Relaxed point defects in TeCdHg4S4 (I-4)

Each is one defect in a periodic cell, named by the atoms that it adds and removes. Nearby atoms may have rearranged, and its site needn't be the most stable one. Unless it was free, the lattice is the bulk crystal's, which may come from another functional.

Cd in place of one Te atom (Cd6Hg20S20Te4, charge -3, atomic moments summing to 0.6 μB), relaxed in r2SCAN+rVV10:
50
Lattice="0 9.4789 0 -9.4789 0 0 -4.7395 4.7395 15.0574" pbc="T T T"
Hg -3.498 6.996 1.151
Hg -7.86 8.468 1.188
Hg -5.839 2.744 1.478
Cd -9.444 4.701 1.538
Hg -9.858 0.74 1.789
Te -4.608 4.865 2.851
S -2.711 8.745 2.851
S -8.497 6.524 3.027
S -6.468 10.33 3.037
S -10.345 2.941 3.115
Hg -10.547 7.406 4.229
Hg -8.257 2.037 4.377
Cd -4.558 9.471 4.422
Hg -2.835 3.667 4.601
Hg -6.601 5.779 4.563
Te -9.494 9.477 5.944
S -7.587 3.885 6.031
S -11.337 5.668 5.98
S -5.616 7.698 5.974
S -3.756 11.285 6.045
Hg -5.696 2.787 7.359
Hg -3.723 6.695 7.382
Cd -9.478 4.786 7.475
Hg -7.502 8.471 7.605
Hg -11.35 10.511 7.735
S -10.417 2.997 9.03
S -8.694 6.661 8.99
S -2.977 8.592 8.987
S -6.61 10.469 8.981
Te -4.856 4.795 9.075
Hg -8.411 11.549 10.442
Hg -10.683 7.47 10.508
Cd -4.819 9.523 10.521
Hg -12.261 3.767 10.696
Hg -6.933 5.907 10.732
S -5.734 7.717 11.974
Te -9.464 9.488 12.016
S -13.107 11.221 11.957
S -7.892 3.978 12.073
S -11.815 5.831 12.123
Cd -9.922 4.854 13.393
Hg -7.521 8.389 13.754
Hg -11.407 10.362 13.809
Hg -4.908 12.379 13.942
Hg -13.89 6.301 14.02
Cd -6.754 4.813 14.451
S -8.646 6.455 14.982
S -12.426 8.415 15.034
S -6.501 10.314 15.014
S -10.451 12.42 15.038
